Relaxed structures: I4/mmm MoSi2(001) on P4/nmm CuMnAs(100)

7 cells of MoSi2(001) on 3 of CuMnAs(100), with [120] along [011]; the film is strained by +2.4% and −3.1% in the plane and +0.6% along its normal. The learned potential PET-MAD placed the film on the substrate, for up to three pairs of terminations. DFT then relaxed up to 6 Å on each side of the interface, with the rest of the substrate held and the rest of the film rigid, and the same atoms of each slab alone.

The interface (21 As, 21 Cu, 21 Mn, 21 Mo and 42 Si atoms), relaxed in r2SCAN+rVV10:
126
Lattice="3.7767 6.2691 0 -7.5535 6.2691 0 0 0 38.4" pbc="T T F"
Mn 0 2.13 7.406
As -3.777 4.614 7.406
As 0 4.614 7.406
Cu -5.665 6.269 7.406
Cu -1.888 6.269 7.406
Cu 1.888 6.269 7.406
Mn -3.777 8.399 7.406
Mn 0 8.399 7.406
As -3.777 10.883 7.406
Cu 0 0 9.294
As -1.888 1.655 9.294
Mn -1.888 4.139 9.294
Mn 1.888 4.139 9.294
Cu -3.777 6.269 9.294
Cu 0 6.269 9.294
As -5.665 7.924 9.294
As -1.888 7.924 9.294
Mn -1.888 10.408 9.294
Mn 0 2.13 11.182
As -3.777 4.614 11.182
As 0 4.614 11.182
Cu -5.665 6.269 11.182
Cu -1.888 6.269 11.182
Cu 1.888 6.269 11.182
Mn -3.777 8.399 11.182
Mn 0 8.399 11.182
As -3.777 10.883 11.182
Cu 0 0 13.071
As -1.888 1.655 13.071
Mn -1.888 4.139 13.071
Mn 1.888 4.139 13.071
Cu -3.777 6.269 13.071
Cu 0 6.269 13.071
As -5.665 7.924 13.071
As -1.888 7.924 13.071
Mn -1.888 10.408 13.071
Mn 0.016 2.168 14.931
As -3.755 4.638 14.937
As 0.009 4.648 14.937
As -3.742 10.923 14.921
Cu -5.612 6.308 14.95
Cu -1.863 6.314 14.99
Cu 1.904 6.324 14.961
Mn -3.742 8.439 14.964
Mn 0.009 8.42 15.01
Cu 0.08 0.181 16.718
Mn 1.991 4.262 16.749
Mn -1.882 4.125 16.777
Cu 0.054 6.325 16.813
Cu -3.741 6.43 16.785
As -5.614 8.045 16.788
Mn -1.886 10.516 16.841
As -1.898 1.628 16.93
As -1.892 8.024 16.909
As 0.112 4.324 18.404
As -3.722 4.728 18.48
As -3.849 11.159 18.541
Cu -1.67 6.201 18.597
Cu -5.598 6.427 18.658
Mn -0.143 8.498 18.867
Mn -3.828 8.579 18.912
Mn -0.241 1.78 18.995
Cu 1.324 6.394 19.194
Si -2.106 2.315 20.674
Si 0.605 4.202 20.75
Si 3.249 5.932 20.722
Si -0.982 6.899 20.701
Si -5.386 7.706 20.654
Si -2.537 9.512 20.727
Si -3.729 5.101 20.791
Mo 0.038 1.91 21.922
Mo -1.551 4.647 22.012
Mo -5.88 5.512 21.989
Mo 1.146 6.396 22.016
Mo -3.187 7.308 21.995
Mo -0.444 9.095 21.951
Mo -4.787 9.948 21.96
Si -2.08 2.388 23.248
Si -5.343 7.748 23.239
Si 0.617 4.166 23.273
Si -3.716 5.082 23.292
Si 3.29 5.948 23.268
Si -1.02 6.855 23.259
Si -2.616 9.549 23.256
Si 0.064 1.928 24.584
Si -1.548 4.623 24.579
Si -5.872 5.517 24.583
Si 1.141 6.416 24.59
Si -3.174 7.312 24.583
Si -0.468 9.095 24.587
Si -4.79 9.985 24.578
Mo -2.092 2.38 25.884
Mo 0.605 4.171 25.884
Mo -3.711 5.066 25.884
Mo 3.303 5.962 25.884
Mo -1.013 6.858 25.884
Mo -5.33 7.753 25.884
Mo -2.632 9.544 25.884
Si 0.066 1.931 27.162
Si -1.553 4.618 27.162
Si -5.869 5.514 27.162
Si 1.145 6.409 27.162
Si -3.172 7.305 27.162
Si -0.474 9.096 27.162
Si -4.79 9.992 27.162
Si -2.092 2.377 28.469
Si 0.606 4.169 28.469
Si -3.711 5.064 28.469
Si 3.303 5.96 28.469
Si -1.013 6.855 28.469
Si -5.329 7.751 28.469
Si -2.631 9.542 28.469
Mo 0.065 1.931 29.723
Mo -1.554 4.618 29.723
Mo -5.87 5.513 29.723
Mo 1.144 6.409 29.723
Mo -3.172 7.304 29.723
Mo -0.475 9.096 29.723
Mo -4.791 9.991 29.723
Si -2.092 2.378 30.976
Si 0.606 4.169 30.976
Si -3.71 5.064 30.976
Si 3.304 5.96 30.976
Si -1.013 6.856 30.976
Si -5.329 7.751 30.976
Si -2.631 9.542 30.976

The strained slab of I4/mmm MoSi2(001) alone (21 Mo and 42 Si atoms), relaxed in r2SCAN+rVV10:
63
Lattice="3.7767 6.2691 0 -7.5535 6.2691 0 0 0 24" pbc="T T F"
Si -2.069 2.502 6.907
Si 0.629 4.294 6.907
Si -3.687 5.189 6.907
Si 3.327 6.085 6.907
Si -0.99 6.98 6.907
Si -5.306 7.876 6.907
Si -2.608 9.667 6.907
Mo 0.089 2.055 8.106
Mo -1.529 4.742 8.106
Mo -5.846 5.637 8.106
Mo 1.168 6.533 8.106
Mo -3.148 7.428 8.106
Mo -0.45 9.219 8.106
Mo -4.766 10.115 8.106
Si -2.069 2.503 9.399
Si 0.629 4.294 9.399
Si -3.688 5.189 9.399
Si 3.326 6.085 9.399
Si -0.99 6.981 9.399
Si -5.306 7.876 9.399
Si -2.609 9.667 9.399
Si 0.088 2.056 10.704
Si -1.531 4.742 10.704
Si -5.847 5.638 10.704
Si 1.167 6.534 10.704
Si -3.149 7.429 10.704
Si -0.451 9.22 10.704
Si -4.768 10.116 10.704
Mo -2.07 2.504 12.002
Mo 0.627 4.295 12.002
Mo -3.689 5.191 12.002
Mo 3.325 6.086 12.002
Mo -0.991 6.982 12.002
Mo -5.307 7.877 12.002
Mo -2.61 9.668 12.002
Si 0.088 2.055 13.28
Si -1.531 4.742 13.28
Si -5.847 5.638 13.28
Si 1.167 6.533 13.28
Si -3.15 7.429 13.28
Si -0.452 9.22 13.28
Si -4.768 10.116 13.28
Si -2.07 2.502 14.588
Si 0.628 4.293 14.588
Si -3.688 5.188 14.588
Si 3.325 6.084 14.588
Si -0.991 6.979 14.588
Si -5.307 7.875 14.588
Si -2.609 9.666 14.588
Mo 0.087 2.055 15.841
Mo -1.532 4.742 15.841
Mo -5.848 5.637 15.841
Mo 1.166 6.533 15.841
Mo -3.15 7.428 15.841
Mo -0.453 9.22 15.841
Mo -4.769 10.115 15.841
Si -2.07 2.502 17.094
Si 0.628 4.293 17.094
Si -3.688 5.188 17.094
Si 3.326 6.084 17.094
Si -0.991 6.98 17.094
Si -5.307 7.875 17.094
Si -2.609 9.666 17.094
